Relaxed crystal structures

Nd2Os3B5 (C2), relaxed in r2SCAN:
{"group": "C2", "cell": {"a": 10.705, "b": 4.05, "c": 8.118, "beta": 125.84}, "sites": [["Nd", "4c", 0.1686, 0, 0.7586], ["Os", "2a", 0, 0.1999, 0], ["Os", "4c", 0.1314, 0.4817, 0.4044], ["B", "2b", 0, 0.4915, 0.5], ["B", "4c", 0.015, 0.7115, 0.1157], ["B", "4c", 0.143, 0.992, 0.3116]]}

NdOsB4 (Pbam), relaxed in r2SCAN:
{"group": "Pbam", "cell": {"a": 6.067, "b": 11.743, "c": 3.633}, "sites": [["Nd", "4g", 0.1258, 0.1504, 0], ["Os", "4g", 0.138, 0.408, 0], ["B", "4h", 0.2824, 0.3163, 0.5], ["B", "4h", 0.3591, 0.4691, 0.5], ["B", "4h", 0.3896, 0.0452, 0.5], ["B", "4h", 0.4744, 0.1882, 0.5]]}

NdCoOsSi2 (I-4m2), relaxed in r2SCAN:
{"group": "I-4m2", "cell": {"a": 4.06, "c": 9.975}, "sites": [["Nd", "2a", 0, 0, 0], ["Os", "2c", 0, 0.5, 0.25], ["Co", "2d", 0, 0.5, 0.75], ["Si", "4e", 0, 0, 0.3669]]}

NdOsGeSi2 (I4mm), relaxed in r2SCAN:
{"group": "I4mm", "cell": {"a": 4.268, "c": 10.136}, "sites": [["Nd", "2a", 0, 0, 0], ["Os", "2a", 0, 0, 0.6636], ["Ge", "2a", 0, 0, 0.4259], ["Si", "4b", 0, 0.5, 0.2621]]}

SrNd2Os3Si9 (Fmm2), relaxed in r2SCAN:
{"group": "Fmm2", "cell": {"a": 18.101, "b": 6.026, "c": 9.952}, "sites": [["Sr", "4a", 0, 0, 0], ["Nd", "8d", 0.3335, 0, -0.0097], ["Os", "4a", 0, 0, 0.6504], ["Os", "8d", 0.3322, 0, 0.6476], ["Si", "4a", 0, 0, 0.4149], ["Si", "8d", 0.3332, 0, 0.4123], ["Si", "8b", 0.25, 0.25, 0.2532], ["Si", "16e", 0.0862, 0.2546, 0.254]]}

CaNd2Os3Si9 (Fmm2), relaxed in r2SCAN:
{"group": "Fmm2", "cell": {"a": 17.941, "b": 5.979, "c": 9.947}, "sites": [["Ca", "4a", 0, 0, 0], ["Nd", "8d", 0.3335, 0, -0.0074], ["Os", "4a", 0, 0, 0.6517], ["Os", "8d", 0.3334, 0, 0.649], ["Si", "4a", 0, 0, 0.4169], ["Si", "8d", 0.3352, 0, 0.4142], ["Si", "8b", 0.25, 0.25, 0.255], ["Si", "16e", 0.0841, 0.2511, 0.2574]]}

BaNd4Os5Si15 (I4), relaxed in r2SCAN:
{"group": "I4", "cell": {"a": 9.567, "c": 9.971}, "sites": [["Ba", "2a", 0, 0, 0.0118], ["Nd", "8c", 0.1998, 0.3993, -0.0008], ["Os", "2a", 0, 0, 0.6568], ["Os", "8c", 0.1975, 0.3988, 0.6582], ["Si", "2a", 0, 0, 0.4239], ["Si", "8c", 0.1969, 0.3978, 0.4222], ["Si", "4b", 0, 0.5, 0.2621], ["Si", "8c", 0.1053, 0.2115, 0.2626], ["Si", "8c", 0.4005, 0.2996, 0.2614]]}

SrNd2Os3Si9 (Cm), relaxed in r2SCAN:
{"group": "Cm", "cell": {"a": 18.074, "b": 6.027, "c": 5.815, "beta": 121.17}, "sites": [["Sr", "2a", 0.003, 0, 0.018], ["Nd", "2a", 0.3348, 0, 0.0017], ["Nd", "2a", 0.6669, 0, 0.0018], ["Os", "2a", 0.2201, 0, 0.3141], ["Os", "2a", 0.5533, 0, 0.3176], ["Os", "2a", 0.8859, 0, 0.319], ["Si", "2a", 0.1413, 0, 0.8427], ["Si", "2a", 0.475, 0, 0.8455], ["Si", "2a", 0.8076, 0, 0.8483], ["Si", "4b", 0.1731, 0.2537, 0.5262], ["Si", "4b", 0.3376, 0.2496, 0.5275], ["Si", "4b", 0.5036, 0.2453, 0.5289]]}

SrNd3Os4Si12 (Imm2), relaxed in r2SCAN:
{"group": "Imm2", "cell": {"a": 12.03, "b": 6.021, "c": 9.952}, "sites": [["Sr", "2a", 0, 0, 0.0082], ["Nd", "2b", 0, 0.5, 0.4995], ["Nd", "4c", 0.2508, 0, 0.5001], ["Os", "2a", 0, 0, 0.6575], ["Os", "2b", 0, 0.5, 0.1579], ["Os", "4c", 0.2506, 0, 0.1571], ["Si", "2a", 0, 0, 0.4235], ["Si", "2b", 0, 0.5, 0.9208], ["Si", "4c", 0.2514, 0, 0.9218], ["Si", "8e", 0.1283, 0.2562, 0.2632], ["Si", "8e", 0.376, 0.2473, 0.2626]]}

CaNd2Os3Si9 (Cmmm), relaxed in r2SCAN:
{"group": "Cmmm", "cell": {"a": 4.142, "b": 21.658, "c": 12.617}, "sites": [["Ca", "4j", 0, 0.3288, 0.5], ["Nd", "8n", 0, 0.3287, 0.1663], ["Os", "4i", 0, 0.1067, 0], ["Os", "8n", 0, 0.1074, 0.3346], ["Si", "4i", 0, 0.216, 0], ["Si", "8n", 0, 0.2163, 0.331], ["Si", "4j", 0, 0.055, 0.5], ["Si", "8n", 0, 0.0551, 0.1677], ["Si", "4i", 0, 0.4448, 0], ["Si", "8n", 0, 0.4448, 0.3342]]}

CaNd2Os3Si9 (I4mm), relaxed in r2SCAN:
{"group": "I4mm", "cell": {"a": 4.23, "c": 29.798}, "sites": [["Ca", "2a", 0, 0, 0.002], ["Nd", "2a", 0, 0, 0.3333], ["Nd", "2a", 0, 0, 0.6673], ["Os", "2a", 0, 0, 0.2189], ["Os", "2a", 0, 0, 0.5525], ["Os", "2a", 0, 0, 0.8859], ["Si", "2a", 0, 0, 0.1402], ["Si", "2a", 0, 0, 0.4741], ["Si", "2a", 0, 0, 0.8077], ["Si", "4b", 0, 0.5, 0.0878], ["Si", "4b", 0, 0.5, 0.4216], ["Si", "4b", 0, 0.5, 0.7544]]}
